Relaxed crystal structures

Ba3Ca2Au3 (Cmcm), relaxed in r2SCAN:
{"group": "Cmcm", "cell": {"a": 4.648, "b": 14.589, "c": 16.5}, "sites": [["Ba", "4c", 0, 0.1632, 0.25], ["Ba", "8f", 0, 0.4479, 0.118], ["Ca", "8f", 0, 0.2701, 0.579], ["Au", "4c", 0, 0.8306, 0.25], ["Au", "8f", 0, 0.1043, 0.037]]}

BaAu2Sb2 (P21/m), relaxed in r2SCAN:
{"group": "P2_1/m", "cell": {"a": 4.968, "b": 4.875, "c": 11.052, "beta": 91.02}, "sites": [["Ba", "2e", 0.2396, 0.25, 0.2437], ["Au", "2e", 0.2492, 0.25, 0.63], ["Au", "2e", 0.8075, 0.25, 0.0017], ["Sb", "2e", 0.3007, 0.25, 0.8763], ["Sb", "2e", 0.748, 0.25, 0.5005]]}

BaAu2Ge2 (I4/mmm), relaxed in r2SCAN:
{"group": "I4/mmm", "cell": {"a": 4.664, "c": 10.506}, "sites": [["Ba", "2a", 0, 0, 0], ["Au", "4d", 0, 0.5, 0.25], ["Ge", "4e", 0, 0, 0.3746]]}

BaAu5 (P6/mmm), relaxed in revTPSS:
{"group": "P6/mmm", "cell": {"a": 5.713, "c": 4.564}, "sites": [["Ba", "1a", 0, 0, 0], ["Au", "2c", "1/3", "2/3", 0], ["Au", "3g", 0.5, 0, 0.5]]}

BaAu2In2 (Pnma), relaxed in r2SCAN:
{"group": "Pnma", "cell": {"a": 8.861, "b": 4.775, "c": 12.409}, "sites": [["Ba", "4c", 0.2209, 0.25, 0.1654], ["Au", "4c", 0.4099, 0.25, 0.478], ["Au", "4c", 0.4693, 0.25, 0.8384], ["In", "4c", 0.1032, 0.25, 0.4506], ["In", "4c", 0.1373, 0.25, 0.8572]]}

BaPtAu (P-6m2), relaxed in r2SCAN:
{"group": "P-6m2", "cell": {"a": 4.629, "c": 4.389}, "sites": [["Ba", "1a", 0, 0, 0], ["Au", "1d", "1/3", "2/3", 0.5], ["Pt", "1f", "2/3", "1/3", 0.5]]}

KBaAu2Sb2 (P-3m1), relaxed in r2SCAN:
{"group": "P-3m1", "cell": {"a": 4.671, "c": 10.137}, "sites": [["Ba", "1a", 0, 0, 0], ["K", "1b", 0, 0, 0.5], ["Au", "2d", "1/3", "2/3", 0.2384], ["Sb", "2d", "1/3", "2/3", 0.7534]]}
